Relaxed structures: P4mm BaTiO3(100) on Pa-3 RuS2(100)

2 cells of BaTiO3(100) on 1 of RuS2(100), with [011] along [010]; the film is strained by −0.1% and −1.6% in the plane and +2.0% along its normal. The learned potential PET-MAD placed the film on the substrate, for up to three pairs of terminations. DFT then relaxed up to 6 Å on each side of the interface, with the rest of the substrate held and the rest of the film rigid, and the same atoms of each slab alone.

The interface (10 Ba, 30 O, 16 Ru, 32 S and 10 Ti atoms), relaxed in r2SCAN+rVV10:
98
Lattice="5.6178 0 0 0 5.6178 0 0 0 56" pbc="T T F"
S 4.988 0.564 7.333
S 3.441 3.375 7.337
Ru 5.586 2.696 8.034
Ru 2.845 5.503 8.036
S 2.179 2.099 8.539
S 0.631 4.908 8.541
S 4.995 2.156 10.104
S 3.435 4.965 10.107
Ru 2.824 2.804 10.748
Ru 5.607 5.613 10.747
S 2.17 0.631 11.388
S 0.641 3.44 11.387
S 4.989 0.629 12.931
S 3.438 3.438 12.931
Ru 2.809 0 13.559
Ru 0 2.809 13.559
S 2.18 2.18 14.188
S 0.629 4.989 14.188
S 4.989 2.18 15.74
S 3.438 4.989 15.74
Ru 0 0 16.368
Ru 2.809 2.809 16.368
S 2.18 0.629 16.997
S 0.629 3.438 16.997
S 4.989 0.629 18.549
S 3.438 3.438 18.549
Ru 2.809 0 19.177
Ru 0 2.809 19.177
S 2.18 2.18 19.806
S 0.629 4.989 19.806
S 4.989 2.18 21.357
S 3.438 4.989 21.357
Ru 0 0 21.986
Ru 2.809 2.809 21.986
S 2.18 0.629 22.615
S 0.629 3.438 22.615
S 4.98 0.62 24.156
S 3.446 3.429 24.156
Ru 0.001 2.791 24.792
Ru 2.807 5.6 24.792
S 2.178 2.152 25.442
S 0.631 4.961 25.442
S 4.988 2.085 26.978
S 3.438 4.894 26.978
Ru 2.788 2.682 27.517
Ru 0.02 5.491 27.517
S 2.178 0.557 28.154
S 0.631 3.366 28.154
O 4.205 1.686 30.399
O 4.22 4.495 30.397
Ti 2.815 0.055 30.64
O 1.35 1.621 30.592
Ti 5.606 2.864 30.639
O 1.457 4.431 30.594
Ba 5.614 0.134 32.531
O 2.875 0.179 32.509
Ba 2.788 2.943 32.53
O 5.567 2.988 32.507
O 1.444 1.547 34.528
O 1.445 4.381 34.528
Ti 2.727 0.144 34.617
O 4.256 1.567 34.557
Ti 5.523 2.953 34.618
O 4.247 4.354 34.558
O 2.816 0.156 36.503
O 0.008 2.965 36.503
Ba 5.586 0.144 36.615
Ba 2.777 2.953 36.615
O 1.439 1.554 38.569
O 4.263 1.575 38.569
O 1.454 4.384 38.569
O 4.248 4.363 38.569
Ti 2.724 0.134 38.723
Ti 5.533 2.943 38.723
O 2.816 0.156 40.56
O 0.008 2.965 40.56
Ba 5.586 0.144 40.672
Ba 2.777 2.953 40.672
O 1.439 1.554 42.626
O 4.263 1.575 42.626
O 1.454 4.384 42.626
O 4.248 4.363 42.626
Ti 2.724 0.134 42.78
Ti 5.533 2.943 42.78
Ba 5.589 0.145 44.68
O 2.804 0.152 44.662
Ba 2.78 2.954 44.68
O 5.613 2.961 44.662
O 1.393 1.551 46.734
O 4.202 1.557 46.734
O 1.393 4.366 46.734
O 4.202 4.36 46.734
Ti 2.782 0.155 46.788
Ti 5.591 2.964 46.788
Ba 5.599 0.148 48.629
Ba 2.79 2.957 48.629
O 2.796 0.152 48.66
O 5.605 2.961 48.66

The strained slab of P4mm BaTiO3(100) alone (10 Ba, 30 O and 10 Ti atoms), relaxed in r2SCAN+rVV10:
50
Lattice="5.6178 0 0 0 5.6178 0 0 0 32" pbc="T T F"
O 1.496 1.498 6.912
O 4.305 1.54 6.912
O 1.496 4.349 6.912
O 4.305 4.307 6.912
Ti 2.723 0.115 7.063
Ti 5.532 2.923 7.063
O 2.831 0.115 8.902
Ba 5.593 0.114 8.918
O 0.022 2.924 8.902
Ba 2.784 2.923 8.918
O 1.443 1.507 10.947
O 4.253 1.532 10.947
O 1.444 4.341 10.947
O 4.252 4.316 10.947
Ti 2.712 0.113 11.03
Ti 5.521 2.922 11.03
O 2.812 0.12 12.908
O 0.003 2.929 12.908
Ba 5.582 0.108 13.02
Ba 2.773 2.917 13.02
O 1.434 1.518 14.974
O 4.258 1.539 14.974
O 1.449 4.348 14.974
O 4.243 4.327 14.974
Ti 2.72 0.098 15.129
Ti 5.529 2.906 15.129
O 2.812 0.12 16.965
O 0.003 2.929 16.965
Ba 5.582 0.108 17.077
Ba 2.773 2.917 17.077
O 1.434 1.518 19.031
O 4.258 1.539 19.031
O 1.449 4.348 19.031
O 4.243 4.327 19.031
Ti 2.72 0.098 19.185
Ti 5.529 2.906 19.185
O 2.799 0.116 21.067
Ba 5.584 0.109 21.085
Ba 2.775 2.918 21.085
O 5.608 2.925 21.067
O 1.388 1.515 23.139
O 4.197 1.521 23.139
O 1.388 4.33 23.139
O 4.197 4.324 23.139
Ti 2.777 0.119 23.194
Ti 5.586 2.928 23.194
Ba 5.594 0.112 25.034
Ba 2.785 2.921 25.034
O 2.791 0.116 25.065
O 5.6 2.925 25.065

The interface (10 Ba, 30 O, 16 Ru, 32 S and 10 Ti atoms), relaxed in r2SCAN+rVV10:
98
Lattice="5.6178 0 0 0 5.6178 0 0 0 56" pbc="T T F"
S 4.988 0.564 7.057
S 3.441 3.375 7.061
Ru 5.586 2.696 7.759
Ru 2.845 5.503 7.761
S 2.179 2.099 8.264
S 0.631 4.908 8.265
S 4.995 2.156 9.829
S 3.435 4.965 9.832
Ru 2.824 2.804 10.472
Ru 5.607 5.613 10.472
S 2.17 0.631 11.113
S 0.641 3.44 11.111
S 4.989 0.629 12.655
S 3.438 3.438 12.655
Ru 2.809 0 13.284
Ru 0 2.809 13.284
S 2.18 2.18 13.913
S 0.629 4.989 13.913
S 4.989 2.18 15.464
S 3.438 4.989 15.464
Ru 0 0 16.093
Ru 2.809 2.809 16.093
S 2.18 0.629 16.722
S 0.629 3.438 16.722
S 4.989 0.629 18.273
S 3.438 3.438 18.273
Ru 2.809 0 18.902
Ru 0 2.809 18.902
S 2.18 2.18 19.531
S 0.629 4.989 19.531
S 4.989 2.18 21.082
S 3.438 4.989 21.082
Ru 0 0 21.711
Ru 2.809 2.809 21.711
S 2.18 0.629 22.34
S 0.629 3.438 22.34
S 4.981 0.63 23.88
S 3.446 3.44 23.88
Ru -0.001 2.803 24.519
Ru 2.809 5.612 24.519
S 2.181 2.171 25.161
S 0.628 4.98 25.162
S 4.986 2.115 26.719
S 3.441 4.924 26.719
Ru 2.772 2.712 27.241
Ru 0.035 5.521 27.243
S 2.16 0.604 27.882
S 0.647 3.413 27.886
O 2.831 2.587 30.871
Ba 5.57 2.555 30.92
Ba 2.771 5.363 30.922
O 5.596 5.396 30.869
O 1.404 1.174 32.806
O 4.204 1.154 32.823
Ti 2.734 2.564 32.82
O 1.398 3.966 32.807
O 4.216 3.98 32.822
Ti 5.541 5.373 32.82
O 2.805 2.569 34.811
Ba 5.576 2.573 34.842
O 0.002 5.377 34.812
Ba 2.766 5.382 34.842
O 4.239 1.149 36.789
O 1.415 1.171 36.79
O 1.43 3.958 36.789
O 4.224 3.98 36.79
Ti 2.7 2.591 36.944
Ti 5.509 5.4 36.944
O 2.793 2.568 38.78
O 5.602 5.377 38.78
Ba 5.563 2.58 38.892
Ba 2.754 5.389 38.892
O 4.239 1.149 40.846
O 1.415 1.171 40.846
O 1.43 3.958 40.846
O 4.224 3.98 40.846
Ti 2.7 2.591 41.001
Ti 5.509 5.4 41.001
O 2.793 2.568 42.837
O 5.602 5.377 42.837
Ba 5.563 2.58 42.949
Ba 2.754 5.389 42.949
O 1.408 1.185 44.895
O 4.22 1.152 44.894
Ti 2.706 2.578 44.945
O 1.411 3.961 44.894
O 4.217 3.993 44.895
Ti 5.515 5.387 44.945
O 2.795 2.575 46.895
O 5.604 5.383 46.895
Ba 5.557 2.576 46.978
Ba 2.748 5.385 46.978
Ti 2.652 2.576 48.812
Ti 5.461 5.384 48.812
O 4.279 1.142 48.918
O 1.469 1.203 48.918
O 1.47 3.95 48.918
O 4.278 4.012 48.918

The strained slab of P4mm BaTiO3(100) alone (10 Ba, 30 O and 10 Ti atoms), relaxed in r2SCAN+rVV10:
50
Lattice="5.6178 0 0 0 5.6178 0 0 0 32" pbc="T T F"
O 2.769 2.576 6.983
Ba 5.614 2.577 7.017
Ba 2.806 5.386 7.017
O 5.576 5.385 6.983
O 1.364 1.167 8.904
O 4.174 1.178 8.905
Ti 2.821 2.578 8.916
O 1.365 3.987 8.904
O 4.174 3.975 8.905
Ti 0.012 5.387 8.916
O 2.785 2.574 10.913
Ba 5.588 2.582 10.946
Ba 2.78 5.39 10.946
O 5.594 5.383 10.913
O 1.407 1.177 12.89
O 4.231 1.156 12.889
O 1.422 3.965 12.889
O 4.216 3.986 12.89
Ti 2.692 2.598 13.044
Ti 5.501 5.406 13.044
O 2.784 2.575 14.88
O 5.593 5.384 14.88
Ba 5.554 2.587 14.992
Ba 2.745 5.396 14.992
O 1.407 1.177 16.947
O 4.231 1.156 16.946
O 1.422 3.965 16.946
O 4.216 3.986 16.947
Ti 2.692 2.598 17.101
Ti 5.501 5.406 17.101
O 2.784 2.575 18.937
O 5.593 5.384 18.937
Ba 5.554 2.587 19.049
Ba 2.745 5.396 19.049
O 1.4 1.191 20.995
O 4.212 1.159 20.994
Ti 2.698 2.585 21.045
O 1.403 3.968 20.994
O 4.209 4 20.995
Ti 5.507 5.394 21.045
O 2.787 2.581 22.995
O 5.595 5.39 22.995
Ba 5.549 2.583 23.078
Ba 2.74 5.392 23.078
Ti 2.644 2.582 24.913
Ti 5.453 5.391 24.913
O 4.271 1.148 25.018
O 1.461 1.21 25.018
O 1.462 3.957 25.018
O 4.27 4.019 25.018
